Relaxed structures: amorphous SiO2/HfO2 with an oxide layer of 50% La and 50% V

Each slab has the added oxide between SiO2 below and HfO2 above. Learned potentials melted, quenched and relaxed it. DFT then relaxed only its middle, for up to 12 steps.

A slab (Hf24La4O112Si24V4), relaxed in r2SCAN:
168
Lattice="10.5 0 0 0 10.5 0 0 0 30" pbc="T T F"
O 3.696 0.195 5.417
O 1.957 2.213 5.455
O 0.95 10.071 5.504
O 6.264 9.827 5.617
O 7.103 7.134 5.791
O 8.821 9.131 5.8
Si 2.177 0.62 5.877
O 6.562 4.452 5.885
O 9.173 5.46 5.881
O 1.336 4.87 5.971
O 0.394 7.495 6.132
O 3.919 3.954 6.23
Si 7.304 8.705 6.245
Si 5.102 0.3 6.274
Si 2.313 3.588 6.321
Si 7.601 5.665 6.328
Si 10.387 9.056 6.288
O 5.554 1.892 6.393
Si 0.138 5.901 6.482
Si 5.445 3.518 6.688
O 2.238 0.575 7.486
O 10.259 9.547 7.831
O 4.855 10.169 7.758
O 2.057 3.175 7.869
O 6.982 8.707 7.859
O 7.612 5.646 7.95
O 0.058 5.784 8.096
O 5.776 3.847 8.277
Si 1.889 1.726 8.553
Si 5.565 8.991 8.623
O 4.657 7.613 8.663
O 0.335 1.472 8.95
Si 6.919 4.729 9.081
O 2.292 6.412 9.166
Si 10.296 10.442 9.159
Si 0.788 5.886 9.518
O 8.756 10.446 9.714
O 2.943 1.654 9.766
Si 3.462 7.35 9.761
O 8.078 3.821 9.858
O 6.194 9.383 10.088
O 0.846 9.819 10.149
O 2.987 8.816 10.203
O 0.685 4.486 10.292
O 6.387 5.28 10.539
O 0.087 6.953 10.533
Si 7.681 9.728 10.728
O 3.9 6.611 11.157
Si 7.498 4.312 11.305
O 8.513 8.387 11.258
Si 1.954 9.464 11.324
Si 2.971 1.782 11.37
Si 0.611 3.636 11.675
Si 9.937 7.819 11.713
O 9.94 2.57 11.766
O 2.111 3.065 11.839
O 7.458 0.149 12.001
O 2.32 0.42 11.963
O 4.428 2.015 11.993
O 0.596 8.866 12.248
O 6.951 3.161 12.262
O 8.352 5.235 12.294
Si 3.696 7.178 12.635
O 2.973 8.623 12.67
O 0.363 4.656 12.944
La 8.852 1.276 13.246
O 9.868 7.038 13.19
Hf 5.405 2.85 13.43
Si 9.528 5.447 13.364
O 5.112 7.082 13.425
O 2.64 6.263 13.534
O 1.172 2.142 14.092
O 8.14 8.938 14.168
O 5.732 4.656 14.436
La 1.328 8.653 14.524
O 6.467 1.784 14.629
O 3.91 1.75 14.669
O 10.475 10.385 14.676
Si 5.425 6.237 14.774
O 9.122 5.11 14.912
Si 2.608 5.751 15.086
V 2.296 2.422 15.171
O 2.628 4.153 15.237
O 3.538 9.729 15.517
V 4.806 0.309 15.581
O 6.609 6.968 15.592
V 7.652 8.544 15.6
O 9.063 2.062 15.691
O 4.04 6.29 15.69
O 1.286 6.442 15.747
O 6.13 9.549 15.748
La 7.412 3.436 16.194
Hf 10.194 0.654 16.44
O 9.031 7.576 16.385
O 1.681 1.726 16.624
Hf 9.958 5.743 16.696
O 8.493 9.908 16.813
O 5.087 3.764 17.037
O 4.835 0.747 17.157
O 0.532 4.179 17.161
O 0.619 9.251 17.152
O 8.205 5.252 17.976
La 5.13 8.806 18.07
Hf 9.142 8.621 18.259
O 10.451 1.487 18.384
O 0.134 6.869 18.375
O 3.385 7.234 18.378
O 6.715 2.406 18.473
O 7.246 7.782 18.489
Hf 1.285 3.104 18.589
V 5.141 3.246 18.57
Hf 1.69 8.406 18.618
O 3.509 2.511 18.749
O 2.958 9.882 18.962
O 5.333 4.793 19.427
O 8.393 10.177 19.444
O 2.199 4.762 19.537
Hf 7.2 6.147 19.576
O 10.339 3.917 19.744
O 0.167 9.207 19.696
O 5.436 10.242 19.808
Hf 3.651 0.891 20.049
Hf 7.014 1.02 20.021
Hf 3.639 6.08 19.993
Hf 10.24 0.626 20.112
Hf 0.257 5.729 20.098
O 8.891 6.791 20.436
O 5.382 7.136 20.407
O 1.703 1.641 20.457
O 1.869 7.185 20.515
O 8.748 1.902 20.632
O 5.275 2.128 20.577
O 0.063 0.698 22.172
O 3.559 0.698 22.171
O 7.064 0.698 22.171
O 0.064 5.947 22.17
O 3.567 5.949 22.171
O 7.069 5.948 22.168
O 0.067 3.226 22.369
O 3.568 3.226 22.371
O 7.07 3.227 22.368
O 0.067 8.476 22.366
O 3.567 8.477 22.366
O 7.066 8.476 22.363
Hf 1.816 2.114 22.657
Hf 5.319 2.116 22.656
Hf 8.817 2.114 22.657
Hf 1.817 7.365 22.653
Hf 5.316 7.364 22.651
Hf 8.816 7.364 22.65
Hf 0.067 4.7 23.758
Hf 3.568 4.7 23.758
Hf 7.07 4.703 23.756
Hf 7.065 9.949 23.755
Hf 0.065 9.95 23.756
Hf 3.566 9.951 23.756
O 1.814 0.746 24.13
O 5.314 0.747 24.128
O 8.815 0.747 24.132
O 1.818 5.995 24.126
O 5.319 5.996 24.125
O 8.817 5.999 24.129
O 1.816 3.554 24.185
O 5.32 3.556 24.182
O 8.818 3.557 24.182
O 1.816 8.805 24.178
O 5.317 8.804 24.179
O 8.814 8.806 24.175

A slab (Hf24La4O112Si24V4), relaxed in r2SCAN:
168
Lattice="10.5 0 0 0 10.5 0 0 0 30" pbc="T T F"
O 8.274 3.358 5.313
O 6.327 1.685 5.394
O 5.627 4.313 5.628
O 10.084 5.055 5.722
O 4.597 10.316 5.754
O 1.891 0.118 5.853
Si 6.782 3.162 5.885
O 0.167 2.249 6.027
Si 9.652 3.538 6.169
O 1.067 7.062 6.175
O 9.02 7.674 6.194
O 9.786 10.264 6.154
Si 5.993 0.391 6.322
O 7.184 9.766 6.256
O 3.271 8.268 6.394
O 3.303 5.57 6.469
Si 10.114 6.482 6.532
Si 3.222 9.884 6.474
Si 0.534 0.724 6.556
Si 8.67 9.215 6.685
Si 4.653 4.762 6.894
Si 2.508 6.942 6.886
O 6.888 3.154 7.513
O 4.352 3.371 7.73
O 5.704 0.952 7.846
O 9.363 3.619 7.752
O 5.41 5.811 7.86
O 3.261 10.345 8.026
O 9.987 6.098 8.124
O 0.81 0.624 8.186
Si 5.638 2.513 8.319
O 8.748 9.251 8.306
O 2.224 7.022 8.479
Si 9.175 4.836 8.791
O 6.569 7.898 8.804
Si 2.168 0.381 9.076
O 7.698 5.417 9.055
Si 6.348 6.304 9.06
Si 7.708 8.838 9.526
O 2.557 1.78 9.755
O 6.034 2.699 9.846
Si 2.376 6.695 10.032
O 9.885 4.494 10.21
O 7.037 10.141 10.207
O 1.873 9.844 10.298
O 3.099 5.259 10.374
O 5.646 5.936 10.461
O 0.905 6.614 10.641
O 3.316 7.786 10.77
O 8.254 7.936 10.801
O 4.436 10.192 10.77
Si 3.13 9.336 11.183
Si 4.453 5.301 11.336
Si 0.037 5.467 11.347
Si 5.984 2.814 11.448
Si 5.941 10.288 11.421
La 2.197 2.82 11.634
O 4.579 3.662 11.643
O 6.109 1.316 12.017
O 7.082 3.785 12.113
O 9.501 6.248 12.282
Si 8.324 7.381 12.336
O 0.765 4.508 12.417
O 6.063 9.135 12.509
O 4.251 6.02 12.703
O 2.888 9.458 12.797
O 7.181 6.334 12.956
O 3.54 1.591 13.112
O 1.008 1.204 13.304
Si 7.396 4.724 13.427
O 8.756 8.501 13.417
O 1.297 6.82 13.749
V 2.483 0.501 13.76
O 8.83 4.17 13.948
La 4.833 7.79 13.913
Hf 0.053 5.32 14.385
O 6.336 4.431 14.615
Si 9.206 8.198 14.995
O 9.177 6.598 15.146
La 9.577 2.032 15.154
Si 1.418 7.541 15.181
O 0.251 8.707 15.271
O 2.751 0.487 15.423
O 0.696 3.741 15.375
O 3.964 5.58 15.391
O 2.843 8.258 15.425
O 5.302 9.761 15.837
V 5.531 5.354 15.936
O 6.227 6.983 15.871
O 8.241 9.049 15.961
O 1.19 6.271 16.18
Hf 3.518 9.572 16.748
O 0.651 1.384 16.751
O 8.156 1.932 16.8
La 2.483 4.452 16.963
Hf 6.563 8.778 16.986
O 5.276 4.571 17.352
O 4.575 8.016 17.621
V 0.712 1.613 18.381
O 2.395 2.309 18.372
O 2.611 9.934 18.425
O 7.101 7.501 18.613
O 9.78 0.552 18.678
Hf 8.185 2.187 18.721
O 10.261 3.063 18.809
O 6.12 9.844 18.787
O 7.985 4.198 18.889
O 9.714 8.401 19.16
O 2.883 4.612 19.273
O 6.257 2.262 19.481
Hf 5.062 7.731 19.514
V 8.382 7.611 19.782
O 3.064 7.565 19.948
O 0.563 6.025 20.149
O 5.411 5.953 20.129
O 1.24 0.908 20.221
Hf 2.851 2.641 20.308
Hf 6.391 4.229 20.311
O 8.091 0.792 20.447
Hf 9.775 4.515 20.375
Hf 2.712 9.768 20.394
Hf 6.053 0.406 20.47
O 4.001 0.961 20.467
O 8.444 6.113 20.547
Hf 9.844 10.118 20.46
Hf 2.382 5.843 20.675
O 8.024 8.802 20.988
O 4.739 9.106 20.983
O 4.526 3.534 21.063
O 1.152 3.627 21.069
O 0.981 8.971 21.082
O 8.135 3.503 21.152
O 2.801 4.891 22.665
O 6.302 4.895 22.666
O 9.793 4.896 22.667
O 2.8 10.14 22.66
O 6.301 10.144 22.662
O 9.792 10.144 22.661
O 2.804 2.365 22.856
O 6.305 2.367 22.861
O 9.803 2.368 22.859
O 2.803 7.614 22.858
O 6.303 7.616 22.862
O 9.802 7.617 22.859
Hf 1.054 3.48 23.147
Hf 4.554 3.48 23.147
Hf 1.054 8.728 23.143
Hf 4.555 8.729 23.144
Hf 8.053 8.734 23.147
Hf 8.053 3.485 23.15
Hf 2.804 0.893 24.243
Hf 6.304 0.894 24.247
Hf 9.802 0.895 24.245
Hf 2.803 6.143 24.248
Hf 6.304 6.144 24.251
Hf 9.802 6.146 24.25
O 1.052 4.85 24.618
O 4.553 4.849 24.621
O 8.051 4.851 24.629
O 1.051 10.099 24.613
O 4.553 10.098 24.616
O 8.051 10.1 24.623
O 1.055 2.04 24.672
O 4.553 2.039 24.673
O 8.054 2.042 24.674
O 1.054 7.291 24.673
O 4.553 7.291 24.675
O 8.055 7.293 24.676

A slab (Hf24La4O112Si24V4), relaxed in r2SCAN:
168
Lattice="10.5 0 0 0 10.5 0 0 0 30" pbc="T T F"
O 10.432 10.447 5.117
O 2.629 0.649 5.218
O 0.204 5.222 5.215
O 7.85 9.579 5.241
O 2.8 4.302 5.335
O 0.784 2.546 5.396
O 5.471 4.987 5.447
O 8.093 5.905 5.406
O 6.049 7.687 5.6
O 9.876 7.841 5.569
O 5.212 10.276 5.614
Si 1.084 0.961 5.699
Si 1.238 4.073 5.797
Si 9.383 9.387 5.811
O 4.524 2.376 5.931
Si 6.55 6.152 5.913
Si 9.622 6.257 5.916
Si 4.257 4.004 6.03
Si 6.425 9.243 5.998
Si 4.026 0.804 6.087
O 1.032 0.646 7.287
O 1.184 4.244 7.409
O 9.28 9.691 7.416
O 6.723 6.075 7.508
O 9.85 6.064 7.535
O 3.598 0.367 7.62
O 4.113 4.438 7.588
O 6.734 9.429 7.601
Si 2.177 0.593 8.409
Si 0.467 5.274 8.428
Si 8.024 10.09 8.364
O 7.815 1.216 8.454
O 5.628 2.714 8.734
Si 4.691 4.002 9.033
O 1.612 6.256 9.059
Si 6.389 6.442 9.052
O 2.244 1.93 9.262
O 5.356 7.708 9.289
O 1.827 9.9 9.447
Si 6.92 2.092 9.471
O 5.565 5.184 9.643
O 10.391 4.418 9.67
O 8.089 9.53 9.845
O 7.638 6.658 10.047
O 7.848 3.229 10.161
O 3.647 3.732 10.255
Si 1.876 6.656 10.613
O 6.342 1.17 10.663
Si 2.721 2.473 10.702
Si 4.764 7.932 10.781
O 0.975 7.94 10.943
Si 1.192 9.531 10.889
O 3.42 7.009 10.972
Si 0.396 4.2 11.204
O 4.483 9.459 11.187
O 10.229 10.152 11.184
Si 8.736 9.54 11.317
O 1.364 2.929 11.45
O 3.531 1.458 11.638
O 1.338 5.47 11.575
Si 7.988 3.743 11.697
Si 7.463 6.801 11.741
O 8.652 8.023 11.826
O 7.191 5.111 11.949
O 5.87 7.359 11.851
O 9.553 3.98 12.07
O 2.15 9.928 12.117
Si 6.748 1.109 12.226
Si 3.811 10.469 12.31
O 7.938 0.008 12.358
O 7.306 2.594 12.651
O 5.439 0.636 13.046
O 7.654 6.782 13.497
O 0.023 6.903 13.634
La 5.074 5.673 13.842
O 3.709 9.88 13.862
V 9.1 7.329 14.299
La 1.887 8.477 14.457
O 3.187 6.705 14.562
O 9.359 9.002 14.733
Hf 5.152 10.44 15.219
O 4.274 4.044 15.292
O 6.83 1.166 15.411
O 6.559 9.016 15.535
O 6.183 5.972 15.711
O 9.09 6.464 15.845
Hf 8.202 10.278 15.868
O 1.83 10.494 16.001
O 9.772 1.092 16.068
O 1.452 2.768 16.23
La 5.919 3.219 16.528
O 1.039 7.318 16.493
O 4.197 9.046 16.49
O 4.375 1.151 16.649
V 0.869 1.303 16.622
La 2.64 5.228 16.572
Hf 5.739 7.456 16.944
V 10.171 6.69 17.217
O 4.203 6.449 17.527
O 8.147 9.731 17.7
Hf 3.244 10.329 17.728
O 7.908 3.872 17.791
O 0.251 5.226 17.793
O 7.62 6.92 18.009
O 1.462 0.91 18.322
O 6.642 1.711 18.412
O 9.934 7.695 18.655
O 9.504 1.786 18.871
O 5.86 8.38 18.904
O 2.586 8.625 18.87
V 8.03 2.627 18.984
O 2.564 4.579 19.038
O 5.77 4.674 19.011
Hf 7.553 5.484 19.325
O 4.328 0.099 19.449
Hf 7.94 8.754 19.358
O 9.225 4.499 19.834
Hf 0.692 4.673 19.941
Hf 0.87 8.394 19.957
Hf 0.393 1.03 20.118
Hf 4.355 8.485 20.138
O 9.764 9.736 20.069
Hf 5.622 1.458 20.246
Hf 4.207 4.769 20.178
O 1.234 6.529 20.532
O 7.363 2.747 20.556
O 1.235 2.84 20.618
O 4.28 2.813 20.616
O 3.962 6.68 20.584
O 7.023 10.227 20.554
O 7.595 6.908 20.747
O 1.758 10.12 20.659
O 5.423 8.602 21.94
O 5.578 5.077 22.117
O 0.332 1.107 22.224
O 0.507 4.784 22.184
O 0.442 8.273 22.22
O 5.737 1.341 22.343
O 3.003 4.845 22.345
O 2.925 8.306 22.286
O 2.943 1.188 22.431
Hf 2.103 3.052 22.573
O 8.198 4.545 22.635
Hf 1.896 6.507 22.591
Hf 6.929 10.001 22.579
Hf 1.814 10.003 22.655
Hf 7.139 6.372 22.762
O 8.174 8.397 22.806
O 8.248 0.913 23.231
Hf 7.05 2.85 23.721
Hf 4.413 8.28 23.7
Hf 9.777 4.731 23.819
Hf 4.532 4.98 23.854
Hf 9.835 8.072 23.857
Hf 4.465 1.093 23.953
Hf 10.009 1.393 23.952
O 3.689 3.057 24.023
O 0.773 3.056 24.098
O 5.761 6.809 24.136
O 5.708 9.816 24.148
O 0.582 6.483 24.161
O 3.269 6.597 24.189
O 8.642 6.423 24.279
O 3.158 9.94 24.262
O 0.181 9.968 24.305
O 6.221 4.336 24.64
O 8.86 3.003 24.661
O 5.99 1.783 24.96

A slab (Hf24La4O112Si24V4), relaxed in r2SCAN:
168
Lattice="10.5 0 0 0 10.5 0 0 0 30" pbc="T T F"
O 8.019 7.15 5.295
O 6.321 9.27 5.4
O 5.318 6.712 5.547
O 4.869 4.063 5.688
O 8.17 0.663 5.75
O 5.598 1.404 5.922
O 0.346 6.641 5.942
Si 6.573 7.713 5.873
O 3.066 2.214 6.1
Si 6.651 0.181 6.187
O 2.818 5.676 6.193
O 0.367 1.914 6.338
Si 4.449 5.534 6.287
Si 9.285 6.987 6.333
Si 4.62 2.615 6.42
O 8.524 3.012 6.519
Si 9.27 1.555 6.615
O 1.88 10.378 6.665
Si 1.857 1.486 6.897
Si 1.638 6.504 6.944
O 9.398 8.479 6.986
O 8.886 5.684 7.216
O 2.342 7.92 7.264
O 6.735 7.722 7.493
Si 8.494 4.187 7.632
O 6.513 10.289 7.785
O 9.37 0.597 7.939
O 4.791 5.529 7.883
Si 1.972 9.331 7.899
O 4.869 2.918 8.021
Si 9.541 9.507 8.242
O 7.057 4.287 8.332
O 1.124 5.967 8.411
O 2.27 1.735 8.485
Si 6.81 8.898 8.603
O 9.59 3.572 8.66
Si 5.484 4.293 8.677
O 0.569 9.319 8.735
O 3.149 9.835 8.891
O 8.327 9.037 9.228
Si 2.994 0.8 9.61
O 5.835 8.577 9.828
Si 0.778 6.1 9.998
O 4.423 1.304 10.188
Si 9.637 3.67 10.29
O 5.473 4.42 10.276
O 10.063 7.052 10.402
O 0.415 4.612 10.606
O 2.164 6.66 10.649
O 2.049 0.695 10.907
O 9.791 2.207 10.936
O 8.232 4.327 10.859
O 6.602 2.354 11.332
Si 6.704 3.992 11.282
Si 5.469 8.702 11.398
Si 5.384 1.289 11.496
O 3.94 8.326 11.649
O 8.605 10.379 11.694
O 5.751 10.247 11.83
Si 2.512 7.597 11.915
O 1.397 8.844 11.953
Si 9.383 1.187 12.136
La 9.201 8.229 12.098
O 6.441 7.638 12.197
Si 1.61 10.436 12.252
O 6.338 4.899 12.594
O 0.283 0.628 12.799
O 4.649 1.935 12.806
O 8.655 2.085 13.305
Si 6.597 6.376 13.294
O 2.467 6.762 13.257
O 2.755 0.066 13.41
O 8.143 6.527 13.722
V 3.506 1.508 14.048
O 2.503 2.77 14.082
O 10.307 8.437 14.275
O 10.175 4.15 14.487
O 5.566 6.446 14.531
La 3.336 5.167 14.55
V 9.244 2.806 14.809
O 5.679 9.253 15.24
O 4.3 1.399 15.58
O 10.146 1.687 15.64
V 0.631 8.414 15.722
O 8.045 3.611 15.841
La 9.107 5.866 15.76
O 1.999 9.442 15.915
O 0.863 6.695 16.042
O 3.558 6.692 16.206
O 7.631 0.617 16.312
Hf 5.278 7.689 16.313
Hf 5.712 0.271 16.524
O 2.372 4.332 16.529
O 7.296 7.382 16.795
O 10.019 8.982 16.899
O 5.263 3.747 17.018
Hf 9.436 0.498 17.267
O 4.611 9.326 17.548
V 2.211 6.165 17.573
Hf 7.096 3.25 17.717
Hf 3.48 3.344 17.832
O 0.942 0.813 17.918
Hf 2.557 9.844 17.852
O 7.907 5.224 18.081
O 2.283 7.757 18.088
O 8.888 2.261 18.16
O 6.078 1.484 18.286
Si 7.261 6.756 18.3
O 3.478 1.221 18.402
O 3.445 5.33 18.536
O 0.829 5.607 18.488
O 5.664 6.673 18.597
O 8.815 10.405 19.121
O 1.976 3.202 19.437
O 8.328 7.276 19.387
O 1.654 9.677 19.634
O 4.677 3.478 19.769
O 7.37 3.474 19.796
Hf 1.56 1.246 19.88
Hf 5.036 1.559 20.061
Hf 8.578 1.801 20.12
Hf 4.821 5.435 20.196
Hf 8.488 5.167 20.35
O 9.93 3.68 20.402
Hf 1.206 4.818 20.36
La 9.948 8.855 20.397
O 10.313 0.978 20.88
O 3.285 1.064 20.912
O 6.794 1.077 20.885
O 3.041 5.911 20.909
O 6.663 5.884 20.924
O 10.234 6.237 20.896
O 1.457 4.798 22.531
O 4.952 4.8 22.533
O 8.462 4.802 22.533
O 1.452 10.049 22.525
O 4.962 10.051 22.526
O 8.457 10.052 22.526
O 1.461 2.078 22.714
O 4.955 2.079 22.719
O 8.458 2.078 22.719
O 1.458 7.324 22.723
O 4.957 7.326 22.721
O 8.455 7.327 22.721
Hf 3.207 0.96 23.005
Hf 6.707 0.961 23.007
Hf 10.209 0.959 23.006
Hf 3.207 6.207 23.016
Hf 6.706 6.21 23.013
Hf 10.206 6.208 23.016
Hf 1.459 3.542 24.112
Hf 4.956 3.543 24.114
Hf 8.46 3.543 24.112
Hf 1.457 8.793 24.11
Hf 4.958 8.795 24.11
Hf 8.457 8.798 24.111
O 3.207 2.39 24.539
O 6.707 2.396 24.535
O 10.21 2.393 24.532
O 3.203 4.834 24.489
O 6.707 4.837 24.484
O 10.211 4.836 24.49
O 3.209 7.644 24.542
O 6.705 7.647 24.539
O 10.205 7.646 24.538
O 3.204 10.084 24.473
O 6.709 10.09 24.482
O 10.206 10.088 24.481

A slab (Hf24La4O112Si24V4), relaxed in r2SCAN:
168
Lattice="10.5 0 0 0 10.5 0 0 0 30" pbc="T T F"
O 5.676 0.878 5.264
O 5.989 3.707 5.397
O 4.788 8.552 5.48
O 7.83 5.786 5.672
O 5.156 6.067 6.027
Si 5.959 2.256 6.147
O -0.001 6.681 6.119
Si 5.198 10.013 6.083
Si 6.423 5.077 6.173
O 2.629 6.923 6.159
Si 4.192 7.309 6.386
O 2.158 2.069 6.541
O 1.403 4.589 6.536
Si 8.938 6.659 6.527
O 8.448 8.192 6.52
O 8.978 0.225 6.755
O 7.445 2.252 6.77
O 3.774 10.405 6.753
Si 1.363 6.176 6.859
O 10.113 2.678 7.062
O 6.44 9.789 7.105
O 4.737 2.256 7.247
Si 1.163 3.161 7.223
Si 3.377 1.341 7.337
Si 8.029 9.513 7.313
Si 8.837 1.728 7.367
O 6.666 4.734 7.767
O 8.926 6.031 8.037
O 4.245 7.67 7.984
O 1.363 6.406 8.487
O 6.693 7.176 8.608
Si 7.486 5.762 8.721
O 2.813 1.052 8.834
O 1.645 3.34 8.778
O 8.263 9.516 8.923
O 8.643 1.626 8.975
Si 5.213 7.354 9.224
Si 2.501 2.376 9.766
Si 8.295 0.296 9.903
Si 0.892 6.665 10.022
O 5.237 8.721 10.088
O 3.75 3.32 10.229
O 7.585 5.289 10.247
O 5.067 6.091 10.239
O 0.025 8.038 10.174
O 6.803 0.379 10.597
O 10.47 5.499 10.729
O 2.31 6.832 10.825
O 9.511 10.446 10.931
O 1.938 1.781 11.148
O 1.67 9.773 11.072
Si 5.556 9.933 11.102
Si 6.295 5.507 11.192
Si 0.137 9.286 11.218
O 4.158 0.201 11.385
Si 4.179 3.76 11.72
O 5.77 4.101 11.748
Si 2.568 0.401 11.816
Si 9.949 5.058 12.229
Si 2.917 6.553 12.302
O 3.393 5.008 12.353
O 6.617 6.576 12.36
O 6.074 9.228 12.495
O 8.732 4.076 12.585
O 4.033 2.491 12.716
O 4.184 7.474 12.744
O 0.799 4.271 12.806
O 10.44 8.816 12.755
Si 5.737 7.752 13.046
O 9.748 6.376 13.174
O 2.348 0.367 13.395
O 1.785 6.909 13.369
O 6.482 1.348 13.633
Si 0.306 7.518 13.671
V 5.037 2.035 14.07
V 0.927 3.723 14.434
La 8.062 2.949 14.474
O 6.186 7.819 14.635
O 10.398 2.386 14.665
O 5.598 3.47 14.742
O 2.473 3.225 14.863
O 0.276 7.872 15.214
O 4.421 1.032 15.33
La 2.003 0.841 15.535
O 7.364 5.18 15.471
O 0.669 4.943 15.621
O 3.959 5.364 15.936
V 7.072 6.79 15.893
O 7.995 0.272 15.998
La 5.744 9.819 16.176
O 3.735 8.888 16.433
O 8.35 7.585 16.527
Hf 5.556 4.425 16.64
O 0.208 10.232 16.564
Hf 2.395 4.556 16.756
O 6.98 2.893 16.985
O 5.942 6.567 17.145
V 9.209 0.214 17.153
O 1.254 2.639 17.175
O 3.978 3.193 17.224
La 0.249 7.778 17.391
O 2.266 6.505 17.778
O 9.264 1.725 17.947
Hf 3.67 8.026 18.177
O 9.015 9.484 18.393
O 5.418 9.255 18.51
O 2.107 9.117 18.681
O 5.741 4.302 18.769
Hf 7.433 2.793 18.919
O 9.195 3.983 18.872
O 2.159 4.2 18.86
Hf 0.488 2.728 18.975
Hf 3.945 2.903 19.183
O 5.42 1.619 19.345
O 2.5 1.61 19.517
O 0.28 6.444 19.801
O 3.995 6.604 19.889
O 7.681 1.073 19.962
O 7.49 6.442 20.029
O 0.169 1.046 20.055
Hf 2.071 5.6 20.238
Hf 5.793 10.302 20.182
Hf 9.137 5.361 20.328
Hf 5.758 5.563 20.344
Hf 9.122 10.209 20.325
Hf 1.974 10.328 20.281
O 0.495 4.046 20.782
O 7.356 3.968 20.77
O 3.948 4.124 20.802
O 0.362 9.163 20.832
O 7.381 9.199 20.827
O 3.899 9.604 20.757
O 2.152 5.229 22.415
O 5.649 5.232 22.415
O 9.143 5.233 22.416
O 2.151 10.479 22.416
O 5.65 10.483 22.417
O 9.143 10.484 22.417
O 2.155 2.703 22.607
O 5.655 2.706 22.613
O 9.155 2.707 22.613
O 2.156 7.954 22.608
O 5.656 7.956 22.613
O 9.154 7.958 22.613
Hf 0.405 3.82 22.899
Hf 3.905 3.821 22.9
Hf 7.404 3.823 22.902
Hf 0.406 9.07 22.9
Hf 3.906 9.07 22.901
Hf 7.404 9.073 22.904
Hf 2.155 1.234 24
Hf 5.655 1.235 24.003
Hf 9.154 1.237 24.002
Hf 2.155 6.483 23.998
Hf 5.655 6.483 24.001
Hf 9.154 6.486 24.001
O 0.407 2.382 24.426
O 3.903 2.382 24.427
O 7.406 2.385 24.428
O 0.402 5.191 24.368
O 3.905 5.189 24.371
O 7.4 5.193 24.374
O 0.407 7.631 24.425
O 3.904 7.631 24.427
O 7.406 7.634 24.429
O 0.402 10.441 24.369
O 3.905 10.44 24.372
O 7.4 10.444 24.377
